Relaxed point defects in TeCd4Be3Si3O12 (P-43n)

Each is one defect in a periodic cell, named by the atoms that it adds and removes. Nearby atoms may have rearranged, and its site needn't be the most stable one. Unless it was free, the lattice is the bulk crystal's, which may come from another functional.

Be in place of one Si atom (Be13Cd16O48Si11Te4, charge -2), relaxed in r2SCAN:
92
Lattice="8.5903 8.5903 0 8.5903 0 -8.5903 0 8.5903 -8.5903" pbc="T T T"
Te 8.642 8.665 -17.113
Cd 15.652 15.573 -15.603
Cd 10.312 10.067 -15.314
O 7.296 7.331 -13.434
O 9.883 9.945 -13.244
Be 8.602 6.447 -12.908
Si 6.423 8.59 -12.887
Be 10.739 8.592 -12.888
Be 8.6 10.734 -12.865
Te 12.841 12.821 -12.808
O 9.884 7.237 -12.53
O 7.292 9.852 -12.341
O 8.022 5.544 -11.641
O 5.522 8.028 -11.645
O 9.055 11.684 -11.594
O 11.591 8.947 -11.532
Cd 11.166 11.019 -11.409
Cd 5.875 5.867 -11.301
Si 8.606 4.325 -10.733
Be 4.299 8.593 -10.737
Be 12.875 8.569 -10.743
Si 8.57 12.939 -10.713
Cd 10.309 7.118 -10.453
Cd 7.062 10.198 -10.169
Cd 15.599 10.18 -10.167
Cd 10.164 15.635 -10.143
O 4.86 9.878 -9.905
O 7.353 3.764 -9.84
O 9.854 4.879 -9.848
O 3.752 7.347 -9.82
O 12.421 7.298 -9.793
O 13.454 9.836 -9.841
O 7.315 12.378 -9.842
O 9.811 13.479 -9.807
O 11.625 11.63 -9.174
O 5.534 5.544 -9.124
Te 8.649 8.508 -8.66
Be 6.444 4.296 -8.591
Be 10.732 4.297 -8.591
Si 4.282 6.437 -8.562
Si 12.873 10.744 -8.62
Si 4.317 10.765 -8.646
Be 6.444 12.885 -8.592
Be 10.745 12.885 -8.591
Si 12.906 6.416 -8.538
O 5.536 3.045 -8.059
O 5.574 11.634 -8.085
O 11.664 5.513 -7.997
O 3.031 5.553 -8.011
O 12.34 9.834 -7.364
O 3.832 9.881 -7.391
O 9.813 12.289 -7.374
O 9.854 3.713 -7.336
O 7.353 4.83 -7.342
O 4.865 7.344 -7.343
O 13.451 7.304 -7.28
O 7.317 13.393 -7.343
Cd 7.015 7.008 -7.019
Cd 10.16 10.131 -7.042
Si 8.605 4.267 -6.45
Si 8.572 12.832 -6.471
Be 4.287 8.612 -6.44
Be 12.889 8.589 -6.447
Cd 5.877 2.721 -5.882
Cd 5.828 11.306 -5.904
Cd 11.312 5.85 -5.843
Cd 2.573 6.166 -5.774
O 0.465 5.498 -5.589
O 11.621 8.047 -5.555
O 3.005 8.234 -5.65
O 5.595 9.136 -5.557
O 8.028 11.574 -5.583
O 5.521 0.562 -5.538
O 8.023 3.047 -5.542
O 9.135 5.524 -5.54
O 7.368 7.351 -4.858
O 9.854 9.846 -4.842
Te 4.248 4.363 -4.377
Be 8.589 6.441 -4.294
Si 6.464 8.59 -4.296
Si 10.739 8.59 -4.296
Be 8.589 10.74 -4.299
O 9.857 7.331 -3.752
O 7.364 9.834 -3.736
O 0.546 3.067 -3.053
O 3.033 0.545 -3.039
O 8.026 5.607 -3.01
O 5.591 8.044 -3.036
Cd 2.724 2.742 -2.75
Cd 5.825 5.874 -2.688
O 3.077 3.081 -0.596
O 5.57 5.543 -0.509

Be in place of one Si atom (Be13Cd16O48Si11Te4, charge -1, atomic moments summing to 0.9 μB), relaxed in r2SCAN:
92
Lattice="8.5903 8.5903 0 8.5903 0 -8.5903 0 8.5903 -8.5903" pbc="T T T"
Te 8.642 8.671 -17.115
Cd 15.642 15.579 -15.612
Cd 10.307 10.118 -15.358
O 7.316 7.338 -13.438
O 9.932 9.964 -13.233
Be 8.586 6.436 -12.913
Si 6.431 8.589 -12.888
Be 10.738 8.59 -12.885
Be 8.586 10.746 -12.859
Te 12.839 12.818 -12.807
O 9.922 7.227 -12.54
O 7.32 9.84 -12.339
O 8.04 5.569 -11.629
O 5.531 8.03 -11.645
O 9.066 11.676 -11.601
O 11.545 8.937 -11.515
Cd 11.174 11.062 -11.36
Cd 5.874 5.867 -11.29
Si 8.606 4.327 -10.735
Be 4.301 8.592 -10.738
Be 12.89 8.564 -10.732
Si 8.571 12.937 -10.714
Cd 10.302 7.065 -10.419
Cd 7.053 10.19 -10.163
Cd 15.604 10.186 -10.162
Cd 10.165 15.638 -10.149
O 9.861 4.877 -9.851
O 13.436 9.848 -9.868
O 4.861 9.874 -9.899
O 7.351 3.775 -9.845
O 3.756 7.349 -9.814
O 12.41 7.306 -9.8
O 7.318 12.37 -9.844
O 9.817 13.474 -9.815
O 11.62 11.629 -9.174
O 5.538 5.55 -9.112
Te 8.643 8.509 -8.66
Be 6.444 4.295 -8.59
Be 10.742 4.296 -8.592
Si 4.282 6.44 -8.559
Si 12.873 10.741 -8.624
Si 4.316 10.763 -8.644
Be 6.444 12.885 -8.592
Be 10.736 12.885 -8.591
Si 12.905 6.419 -8.541
O 5.539 3.039 -8.071
O 5.569 11.634 -8.078
O 11.659 5.521 -8.004
O 3.026 5.555 -8.012
O 12.344 9.833 -7.369
O 3.821 9.873 -7.387
O 9.819 12.295 -7.366
O 9.859 3.714 -7.334
O 7.349 4.817 -7.334
O 4.847 7.332 -7.315
O 13.45 7.31 -7.287
O 7.321 13.4 -7.342
Cd 7.014 6.996 -7.018
Cd 10.162 10.13 -7.031
Be 4.302 8.618 -6.451
Si 8.573 12.833 -6.468
Si 8.605 4.264 -6.447
Be 12.89 8.591 -6.446
Cd 5.875 2.724 -5.891
Cd 5.838 11.312 -5.899
Cd 11.312 5.859 -5.841
Cd 2.579 6.127 -5.823
O 2.96 8.248 -5.663
O 8.042 3.019 -5.554
O 0.476 5.5 -5.579
O 11.624 8.05 -5.555
O 8.028 11.579 -5.578
O 5.53 0.562 -5.538
O 9.132 5.519 -5.538
O 5.572 9.139 -5.548
O 7.359 7.35 -4.856
O 9.851 9.846 -4.838
Te 4.243 4.364 -4.384
Be 8.588 6.442 -4.295
Si 6.456 8.59 -4.295
Si 10.739 8.59 -4.295
Be 8.587 10.738 -4.296
O 9.855 7.331 -3.753
O 7.355 9.833 -3.735
O 0.543 3.072 -3.054
O 3.035 0.543 -3.038
O 8.027 5.598 -3.016
O 5.567 8.04 -3.046
Cd 2.725 2.737 -2.755
Cd 5.835 5.866 -2.696
O 3.071 3.072 -0.591
O 5.567 5.546 -0.517

Si in place of one O atom (Be12Cd16O47Si13Te4, charge +2), loosely relaxed in r2SCAN:
92
Lattice="8.5903 8.5903 0 8.5903 0 -8.5903 0 8.5903 -8.5903" pbc="T T T"
Cd 15.685 15.574 -15.868
Cd 10.018 10.165 -15.541
O 7.789 7.701 -13.497
Si 8.926 9.058 -13.519
Si 6.495 8.647 -12.911
Te 12.844 12.874 -12.922
Be 8.892 6.177 -12.785
Be 8.189 11.348 -12.791
Si 10.84 8.198 -12.67
O 7.634 9.86 -12.516
O 10.276 6.749 -12.155
O 8.023 5.525 -11.675
O 9.143 11.765 -11.702
O 5.752 8.099 -11.618
O 11.593 9.066 -11.538
Cd 5.84 5.816 -11.299
Cd 11.326 11.258 -11.279
Be 4.321 8.598 -10.752
Si 8.544 4.274 -10.741
Be 12.919 8.594 -10.676
Si 8.6 12.964 -10.708
Cd 15.574 10.2 -10.265
Cd 10.243 15.568 -10.278
O 7.236 3.773 -9.925
Cd 10.251 6.884 -9.926
O 3.805 7.307 -9.947
O 13.427 9.89 -9.874
O 7.344 12.345 -9.868
O 9.759 4.763 -9.784
O 12.42 7.357 -9.765
O 4.795 9.813 -9.801
Cd 6.943 10.19 -9.827
O 9.861 13.433 -9.826
O 5.555 5.598 -9.159
O 11.612 11.612 -9.13
Be 6.433 4.353 -8.643
Si 4.296 6.473 -8.634
Si 12.906 10.768 -8.616
Be 6.431 12.855 -8.583
Be 10.757 12.893 -8.598
Be 10.688 4.253 -8.548
Si 12.911 6.416 -8.538
Te 8.675 8.584 -8.528
Si 4.23 10.708 -8.542
O 5.539 3.113 -8.091
O 3.057 5.564 -8.097
O 11.598 5.564 -8.057
O 5.56 11.553 -8.061
O 7.357 4.962 -7.47
O 4.789 7.388 -7.384
O 7.351 13.399 -7.352
O 9.783 3.754 -7.275
O 13.488 7.279 -7.27
O 3.644 9.848 -7.289
O 12.444 9.87 -7.33
O 9.885 12.356 -7.339
Cd 6.944 7.089 -7.006
Cd 10.265 10.21 -6.981
Si 8.527 4.436 -6.495
Be 12.929 8.575 -6.46
Si 8.615 12.872 -6.465
Be 4.24 8.595 -6.429
Cd 5.646 2.794 -5.963
Cd 2.811 5.761 -5.93
Cd 11.271 5.916 -5.868
Cd 5.908 11.287 -5.858
O 0.573 5.546 -5.593
O 9.105 5.659 -5.604
O 11.663 8.086 -5.599
O 5.516 9.125 -5.575
O 8.076 11.629 -5.577
O 5.618 0.557 -5.547
O 7.795 3.35 -5.502
O 3.072 7.962 -5.46
O 7.295 7.343 -4.833
O 9.891 9.884 -4.827
Be 8.582 6.509 -4.318
Si 6.412 8.606 -4.317
Si 10.781 8.615 -4.334
Be 8.596 10.738 -4.322
Te 4.289 4.275 -4.172
O 9.877 7.364 -3.823
O 7.312 9.87 -3.831
O 3.135 0.536 -3.107
O 0.505 3.032 -3.044
O 8.067 5.617 -3.015
O 5.531 8.089 -3.045
Cd 2.642 2.664 -2.659
Cd 5.897 5.948 -2.682
O 3.009 3.034 -0.502
O 5.556 5.514 -0.505
Te 8.633 8.604 -0.227

Si in place of one O atom (Be12Cd16O47Si13Te4, charge +4), loosely relaxed in r2SCAN:
92
Lattice="8.5903 8.5903 0 8.5903 0 -8.5903 0 8.5903 -8.5903" pbc="T T T"
Cd 15.574 15.579 -16.058
Cd 10.16 10.142 -15.455
O 7.566 7.564 -13.562
Si 8.816 8.707 -13.335
Te 12.89 12.923 -13.019
Be 8.549 6.185 -12.925
Si 11.142 8.427 -12.851
Si 6.332 8.604 -12.926
Be 8.234 11.2 -12.754
O 7.663 9.664 -12.517
O 9.746 7.616 -12.385
O 11.711 9.283 -11.679
O 8.05 5.603 -11.63
O 5.674 8.055 -11.609
O 9.094 11.682 -11.633
Cd 5.795 5.774 -11.264
Cd 11.349 11.522 -11.281
Si 8.566 4.299 -10.75
Be 4.297 8.576 -10.723
Be 12.974 8.624 -10.682
Si 8.585 12.938 -10.681
Cd 15.607 10.209 -10.222
Cd 10.235 15.587 -10.233
O 7.272 3.787 -9.928
O 3.809 7.278 -9.932
O 12.332 7.351 -9.893
O 9.79 4.802 -9.807
Cd 10.164 6.919 -9.838
O 4.791 9.806 -9.792
O 13.46 9.843 -9.821
O 7.323 12.361 -9.832
O 9.879 13.42 -9.843
Cd 6.926 10.213 -9.73
O 5.593 5.562 -9.136
O 11.643 11.639 -9.147
Be 10.709 4.248 -8.559
Be 6.46 4.312 -8.628
Si 4.342 6.459 -8.631
Si 12.852 6.468 -8.604
Si 12.903 10.762 -8.608
Be 6.405 12.883 -8.576
Be 10.78 12.905 -8.606
Te 8.648 8.63 -8.457
Si 4.234 10.711 -8.543
O 5.563 3.077 -8.097
O 3.088 5.57 -8.093
O 11.565 5.602 -8.095
O 5.545 11.582 -8.065
O 7.365 4.833 -7.388
O 4.907 7.387 -7.43
O 13.411 7.386 -7.371
O 9.849 3.698 -7.263
O 3.709 9.825 -7.266
O 12.379 9.921 -7.316
O 9.915 12.409 -7.319
O 7.348 13.428 -7.344
Cd 7.025 6.978 -6.968
Cd 10.232 10.24 -6.933
Si 8.576 4.313 -6.456
Be 4.411 8.564 -6.507
Be 12.854 8.629 -6.486
Si 8.611 12.886 -6.471
Cd 5.683 2.858 -5.972
Cd 2.822 5.568 -5.961
Cd 11.235 5.949 -5.901
Cd 5.94 11.271 -5.87
O 0.581 5.545 -5.551
O 11.633 8.092 -5.594
O 5.587 9.118 -5.577
O 8.095 11.627 -5.594
O 5.534 0.624 -5.544
O 7.949 3.079 -5.544
O 9.1 5.535 -5.533
O 3.238 7.823 -5.521
O 7.335 7.322 -4.807
O 9.882 9.873 -4.792
Be 8.598 6.461 -4.283
Si 6.469 8.602 -4.306
Si 10.764 8.595 -4.309
Be 8.606 10.745 -4.312
Te 4.301 4.252 -4.105
O 9.883 7.326 -3.795
O 7.341 9.871 -3.787
O 3.112 0.507 -3.073
O 0.524 3.087 -3.079
O 5.543 8.088 -3.056
O 8.068 5.59 -2.99
Cd 5.916 5.948 -2.704
Cd 2.627 2.613 -2.648
O 3.003 3.019 -0.497
O 5.547 5.583 -0.505
Te 0.095 0.072 -0.091

Si in place of one O atom (Be12Cd16O47Si13Te4, charge -2), loosely relaxed in r2SCAN:
92
Lattice="8.5903 8.5903 0 8.5903 0 -8.5903 0 8.5903 -8.5903" pbc="T T T"
Cd 10.189 10.204 -16.173
Cd 16.186 15.983 -15.308
Si 9.126 9.219 -14.265
O 7.257 7.27 -12.978
Si 10.786 8.337 -12.999
Be 8.302 10.858 -12.9
Te 12.817 12.85 -12.874
Si 6.362 8.621 -12.755
Be 8.629 6.355 -12.745
O 10.035 7.03 -12.28
O 7.054 10.012 -12.224
O 11.483 9.08 -11.679
O 8.068 5.42 -11.569
O 5.383 8.082 -11.574
O 9.086 11.518 -11.619
Cd 5.911 5.919 -11.42
Cd 11.248 11.21 -11.278
Be 12.823 8.62 -10.796
Si 8.628 12.851 -10.776
Si 8.647 4.213 -10.682
Be 4.213 8.639 -10.689
Cd 10.271 6.974 -10.118
Cd 15.588 10.218 -10.126
Cd 6.984 10.258 -10.054
Cd 10.207 15.63 -10.126
O 9.935 4.774 -9.864
O 4.784 9.927 -9.873
O 13.338 9.93 -9.947
O 9.921 13.378 -9.933
O 3.71 7.397 -9.761
O 12.416 7.396 -9.793
O 7.397 12.415 -9.8
O 7.421 3.705 -9.742
O 5.488 5.486 -9.27
O 11.569 11.59 -9.078
Be 6.42 4.324 -8.607
Si 4.318 6.411 -8.611
Te 8.66 8.623 -8.604
Si 12.869 10.73 -8.61
Be 6.451 12.945 -8.552
Be 10.724 12.889 -8.608
Be 10.716 4.357 -8.513
Si 12.922 6.456 -8.544
Si 4.346 10.714 -8.521
O 5.534 3.037 -8.077
O 3.058 5.528 -8.057
O 11.581 5.635 -8.045
O 5.626 11.594 -8.044
O 7.253 4.943 -7.376
O 4.949 7.263 -7.389
O 9.741 3.892 -7.338
O 13.482 7.28 -7.279
O 3.89 9.749 -7.322
O 12.398 9.809 -7.347
O 9.806 12.398 -7.337
O 7.288 13.492 -7.292
Cd 10.233 10.234 -6.98
Cd 7.093 7.115 -6.918
Si 8.501 4.426 -6.453
Be 4.406 8.496 -6.451
Be 12.946 8.523 -6.438
Si 8.529 12.911 -6.443
Cd 5.83 2.647 -5.892
Cd 2.677 5.773 -5.871
Cd 11.287 5.926 -5.872
Cd 5.878 11.31 -5.851
O 9.088 5.742 -5.678
O 5.724 9.109 -5.69
O 5.563 0.479 -5.512
O 0.48 5.535 -5.504
O 11.659 8.092 -5.519
O 8.057 11.634 -5.546
O 7.859 3.373 -5.398
O 3.397 7.809 -5.394
O 9.787 9.796 -4.853
O 7.371 7.384 -4.72
Be 8.628 6.455 -4.296
Si 6.435 8.643 -4.301
Si 10.728 8.593 -4.279
Be 8.576 10.731 -4.282
Te 4.358 4.325 -4.23
O 9.92 7.279 -3.769
O 7.256 9.94 -3.762
O 8.111 5.418 -3.183
O 5.395 8.129 -3.181
O 2.941 0.582 -2.982
O 0.578 2.953 -2.986
Cd 2.789 2.773 -2.625
Cd 6.016 6.031 -2.624
Te 7.755 7.78 -0.837
O 5.402 5.403 -0.563
O 3.008 2.992 -0.361

Si in place of one O atom (Be12Cd16O47Si13Te4, charge +3, atomic moments summing to 0.5 μB), loosely relaxed in r2SCAN:
92
Lattice="8.5903 8.5903 0 8.5903 0 -8.5903 0 8.5903 -8.5903" pbc="T T T"
Cd 15.605 15.539 -15.86
Cd 10.12 10.169 -15.769
Si 8.814 8.994 -13.59
O 7.712 7.668 -13.525
Te 12.858 12.896 -12.951
Si 6.43 8.637 -12.901
Be 8.862 6.166 -12.797
Si 10.895 8.256 -12.759
Be 8.186 11.327 -12.734
O 7.647 9.809 -12.555
O 10.157 6.921 -12.2
O 8.031 5.516 -11.67
O 5.734 8.076 -11.601
O 11.577 9.143 -11.621
O 9.117 11.743 -11.642
Cd 5.843 5.789 -11.284
Cd 11.337 11.34 -11.284
Si 8.561 4.271 -10.733
Be 4.333 8.597 -10.735
Be 12.899 8.613 -10.705
Si 8.591 12.974 -10.674
Cd 15.545 10.217 -10.256
Cd 10.268 15.583 -10.249
Cd 10.215 6.919 -9.953
O 7.268 3.769 -9.898
O 3.822 7.319 -9.914
O 13.397 9.887 -9.88
O 9.783 4.784 -9.797
O 12.384 7.363 -9.816
O 4.828 9.837 -9.822
O 7.334 12.363 -9.838
O 9.859 13.456 -9.811
Cd 6.981 10.208 -9.726
O 5.579 5.583 -9.145
O 11.609 11.631 -9.138
Be 6.443 4.33 -8.628
Be 10.71 4.275 -8.564
Si 12.889 6.449 -8.567
Si 4.324 6.464 -8.62
Si 4.258 10.72 -8.564
Si 12.884 10.766 -8.618
Be 6.423 12.882 -8.574
Be 10.759 12.901 -8.593
Te 8.678 8.571 -8.489
O 5.542 3.085 -8.105
O 3.073 5.565 -8.094
O 11.601 5.571 -8.074
O 5.558 11.582 -8.06
O 7.346 4.89 -7.407
O 4.837 7.369 -7.374
O 9.821 3.743 -7.278
O 13.444 7.329 -7.302
O 3.696 9.832 -7.314
O 12.412 9.89 -7.325
O 9.889 12.366 -7.333
O 7.343 13.398 -7.328
Cd 6.981 7.038 -6.98
Cd 10.241 10.217 -6.951
Si 8.559 4.384 -6.474
Be 4.303 8.583 -6.457
Be 12.888 8.601 -6.464
Si 8.616 12.868 -6.457
Cd 5.676 2.817 -5.978
Cd 2.818 5.719 -5.942
Cd 11.261 5.933 -5.888
Cd 5.922 11.291 -5.854
O 0.583 5.541 -5.584
O 9.104 5.606 -5.564
O 11.645 8.088 -5.586
O 5.543 9.131 -5.583
O 8.087 11.623 -5.566
O 5.577 0.576 -5.536
O 7.905 3.206 -5.523
O 3.089 7.957 -5.527
O 7.306 7.337 -4.812
O 9.892 9.881 -4.797
Be 8.585 6.494 -4.292
Si 6.423 8.608 -4.315
Si 10.774 8.606 -4.311
Be 8.601 10.734 -4.301
Te 4.303 4.281 -4.153
O 9.875 7.351 -3.794
O 7.318 9.866 -3.806
O 3.132 0.518 -3.082
O 5.509 8.099 -3.061
O 0.519 3.028 -3.03
O 8.056 5.61 -2.999
Cd 2.656 2.652 -2.68
Cd 5.895 5.966 -2.681
O 2.993 3.007 -0.498
O 5.564 5.562 -0.498
Te 8.574 8.567 -0.189

Si in place of one O atom (Be12Cd16O47Si13Te4, charge -1, atomic moments summing to 0.4 μB), loosely relaxed in r2SCAN:
92
Lattice="8.5903 8.5903 0 8.5903 0 -8.5903 0 8.5903 -8.5903" pbc="T T T"
Cd 10.18 10.227 -16.252
Cd 15.841 15.845 -15.412
Si 9.048 9.05 -14.512
O 7.207 7.207 -13.089
Si 10.714 8.422 -12.985
Te 12.837 12.874 -12.887
Be 8.6 6.355 -12.781
Si 6.381 8.58 -12.773
Be 8.298 10.909 -12.786
O 9.949 7.126 -12.289
O 7.219 9.891 -12.243
O 11.447 9.136 -11.683
O 8.069 5.438 -11.575
O 9.119 11.529 -11.599
O 5.451 8.086 -11.541
Cd 5.915 5.906 -11.364
Cd 11.316 11.281 -11.252
Be 12.802 8.635 -10.802
Si 8.655 4.234 -10.682
Be 4.25 8.639 -10.684
Si 8.633 12.855 -10.746
Cd 15.562 10.245 -10.159
Cd 10.257 15.615 -10.151
Cd 10.244 7.001 -10.128
Cd 7.008 10.214 -10.038
O 9.94 4.807 -9.866
O 4.811 9.946 -9.888
O 13.322 9.93 -9.947
O 9.93 13.383 -9.92
O 3.753 7.397 -9.751
O 12.397 7.405 -9.797
O 7.405 12.386 -9.786
O 7.433 3.727 -9.732
O 5.515 5.494 -9.209
O 11.58 11.605 -9.061
Be 6.432 4.303 -8.582
Si 4.324 6.414 -8.581
Si 12.92 6.471 -8.553
Te 8.642 8.585 -8.555
Si 12.866 10.724 -8.601
Be 6.452 12.936 -8.55
Be 10.728 12.896 -8.587
Be 10.739 4.375 -8.533
Si 4.35 10.732 -8.541
O 5.549 3.009 -8.08
O 3.055 5.536 -8.044
O 11.604 5.64 -8.031
O 5.614 11.615 -8.037
O 3.865 9.762 -7.356
O 9.777 3.883 -7.35
O 7.244 4.865 -7.302
O 4.919 7.258 -7.334
O 13.499 7.308 -7.285
O 12.389 9.812 -7.337
O 9.801 12.393 -7.342
O 7.287 13.494 -7.278
Cd 10.214 10.234 -6.973
Cd 7.065 7.056 -6.907
Be 4.37 8.528 -6.453
Si 8.539 4.369 -6.441
Be 12.924 8.55 -6.423
Si 8.546 12.92 -6.434
Cd 5.825 2.678 -5.9
Cd 11.277 5.916 -5.86
Cd 5.896 11.311 -5.851
Cd 2.712 5.785 -5.846
O 5.68 9.12 -5.677
O 9.088 5.672 -5.632
O 5.542 0.51 -5.478
O 0.515 5.543 -5.509
O 11.655 8.08 -5.525
O 8.068 11.646 -5.536
O 7.973 3.206 -5.439
O 3.278 7.89 -5.429
O 9.809 9.811 -4.833
O 7.355 7.373 -4.72
Be 8.618 6.444 -4.285
Si 6.422 8.644 -4.31
Si 10.734 8.587 -4.278
Be 8.583 10.737 -4.277
Te 4.411 4.342 -4.208
O 9.914 7.275 -3.781
O 7.258 9.936 -3.779
O 8.102 5.401 -3.17
O 5.373 8.139 -3.188
O 2.974 0.556 -2.987
O 0.579 2.967 -2.979
Cd 2.792 2.759 -2.674
Cd 6.047 6.086 -2.588
Te 7.831 7.867 -0.828
O 5.433 5.44 -0.55
O 3.015 3.009 -0.402

Si in place of one Te atom (Be12Cd16O48Si13Te3, charge -2), loosely relaxed in r2SCAN:
92
Lattice="8.5903 8.5903 0 8.5903 0 -8.5903 0 8.5903 -8.5903" pbc="T T T"
Cd 10.012 10.006 -15.765
Cd 15.762 15.758 -15.764
O 7.304 7.301 -13.434
O 9.881 9.876 -13.434
Be 8.571 6.445 -12.901
Si 6.447 8.567 -12.897
Si 10.738 8.609 -12.898
Be 8.614 10.732 -12.901
Te 12.881 12.889 -12.89
O 9.832 7.354 -12.366
O 7.353 9.823 -12.367
O 8.061 5.565 -11.616
O 5.571 8.055 -11.615
O 11.615 9.12 -11.617
O 9.125 11.609 -11.616
Cd 5.886 5.88 -11.301
Cd 11.3 11.295 -11.302
Si 8.573 4.285 -10.739
Be 4.287 8.566 -10.738
Be 12.898 8.608 -10.738
Si 8.613 12.89 -10.74
Cd 10.199 6.981 -10.2
Cd 6.985 10.195 -10.203
Cd 15.761 10.009 -10.015
Cd 10.013 15.758 -10.014
O 7.306 3.749 -9.882
O 3.753 7.299 -9.883
O 13.431 9.876 -9.883
O 9.881 13.427 -9.884
O 9.827 4.817 -9.832
O 12.363 7.349 -9.828
O 4.821 9.826 -9.83
O 7.357 12.359 -9.834
O 5.571 5.566 -9.126
O 11.615 11.61 -9.127
Be 6.45 4.282 -8.615
Be 10.736 4.281 -8.573
Si 4.29 6.443 -8.616
Si 12.894 6.441 -8.573
Si 0.004 8.585 -8.59
Te 8.593 8.584 -8.595
Si 4.29 10.733 -8.575
Si 12.895 10.733 -8.616
Be 6.449 12.893 -8.574
Be 10.735 12.894 -8.616
O 3.073 5.518 -8.051
O 11.612 5.566 -8.061
O 5.573 11.608 -8.064
O 5.522 3.067 -8.05
O 7.36 4.818 -7.356
O 4.823 7.349 -7.361
O 12.364 9.825 -7.361
O 9.826 12.358 -7.356
O 9.881 3.748 -7.305
O 13.431 7.297 -7.306
O 3.753 9.875 -7.308
O 7.305 13.427 -7.307
Cd 6.988 6.982 -6.99
Cd 10.2 10.193 -6.989
Be 4.286 8.608 -6.452
Be 12.898 8.565 -6.451
Si 8.614 4.286 -6.45
Si 8.572 12.89 -6.45
Cd 5.907 2.682 -5.908
Cd 2.686 5.903 -5.911
Cd 11.303 5.877 -5.884
Cd 5.888 11.292 -5.89
O 9.125 5.567 -5.574
O 11.613 8.054 -5.574
O 5.571 9.118 -5.574
O 8.062 11.609 -5.572
O 5.52 0.542 -5.522
O 8.048 3.07 -5.524
O 0.546 5.517 -5.524
O 3.072 8.043 -5.524
O 7.355 7.354 -4.826
O 9.83 9.82 -4.825
Te 4.3 4.292 -4.302
Be 8.615 6.445 -4.289
Si 6.448 8.607 -4.292
Si 10.738 8.567 -4.293
Be 8.572 10.73 -4.288
O 9.882 7.299 -3.755
O 7.305 9.874 -3.755
O 3.074 0.543 -3.077
O 0.548 3.068 -3.073
O 8.047 5.516 -3.075
O 5.523 8.041 -3.076
Cd 2.691 2.685 -2.692
Cd 5.905 5.899 -2.691
O 3.075 3.069 -0.55
O 5.518 5.515 -0.55

Si in place of one Te atom (Be12Cd16O48Si13Te3, charge -1, atomic moments summing to 0.5 μB), relaxed in r2SCAN:
92
Lattice="8.5903 8.5903 0 8.5903 0 -8.5903 0 8.5903 -8.5903" pbc="T T T"
Cd 10.049 9.974 -15.65
Cd 15.732 15.793 -15.65
O 7.341 7.337 -13.413
O 9.842 9.837 -13.416
Be 8.59 6.439 -12.876
Si 6.448 8.588 -12.877
Si 10.736 8.587 -12.879
Be 8.593 10.736 -12.877
Te 12.891 12.885 -12.892
O 9.854 7.326 -12.337
O 7.331 9.849 -12.336
O 8.053 5.55 -11.616
O 5.561 8.05 -11.623
O 11.625 9.124 -11.625
O 9.131 11.625 -11.616
Cd 5.88 5.878 -11.299
Cd 11.304 11.295 -11.296
Si 8.573 4.272 -10.738
Be 4.294 8.575 -10.738
Be 12.892 8.601 -10.738
Si 8.613 12.903 -10.738
Cd 10.188 6.971 -10.166
Cd 7 10.203 -10.165
Cd 15.69 10.022 -10.072
Cd 10.089 15.747 -10.069
O 7.308 3.717 -9.882
O 3.767 7.305 -9.875
O 13.42 9.871 -9.877
O 9.878 13.458 -9.882
O 9.818 4.807 -9.821
O 12.356 7.342 -9.829
O 4.831 9.833 -9.831
O 7.368 12.367 -9.821
O 5.575 5.557 -9.125
O 11.611 11.618 -9.124
Be 6.451 4.27 -8.617
Be 10.735 4.263 -8.576
Si 4.3 6.438 -8.609
Si 12.896 6.438 -8.579
Te 8.59 8.591 -8.579
Si 4.29 10.736 -8.581
Si 12.886 10.736 -8.61
Be 6.45 12.911 -8.575
Be 10.734 12.906 -8.616
O 5.528 3.054 -8.054
O 3.068 5.53 -8.054
O 11.624 5.552 -8.048
O 5.561 11.621 -8.048
O 7.366 4.799 -7.363
O 4.827 7.34 -7.352
O 12.36 9.833 -7.353
O 9.82 12.377 -7.362
O 9.862 3.671 -7.327
O 13.463 7.318 -7.33
O 3.722 9.854 -7.333
O 7.321 13.501 -7.325
Cd 6.998 6.965 -7.003
Cd 10.19 10.211 -7.001
Si 8.612 4.255 -6.457
Be 4.284 8.596 -6.455
Be 12.902 8.577 -6.454
Si 8.573 12.92 -6.457
Cd 5.889 2.697 -5.905
Cd 2.703 5.888 -5.906
Cd 11.3 5.888 -5.873
Cd 5.885 11.289 -5.871
O 9.132 5.533 -5.582
O 11.635 8.058 -5.57
O 5.551 9.118 -5.572
O 8.054 11.641 -5.581
O 5.556 0.535 -5.543
O 8.045 3.034 -5.537
O 0.547 5.551 -5.537
O 3.038 8.05 -5.546
O 7.35 7.347 -4.838
O 9.835 9.828 -4.837
Te 4.296 4.292 -4.305
Be 8.61 6.436 -4.304
Si 6.444 8.601 -4.306
Si 10.741 8.574 -4.305
Be 8.576 10.739 -4.304
O 9.881 7.299 -3.777
O 7.304 9.876 -3.779
O 3.058 0.536 -3.065
O 0.55 3.055 -3.071
O 8.044 5.529 -3.072
O 5.538 8.048 -3.066
Cd 2.699 2.69 -2.711
Cd 5.896 5.893 -2.711
O 3.064 3.055 -0.561
O 5.53 5.528 -0.561
Si 8.585 8.581 -0.107
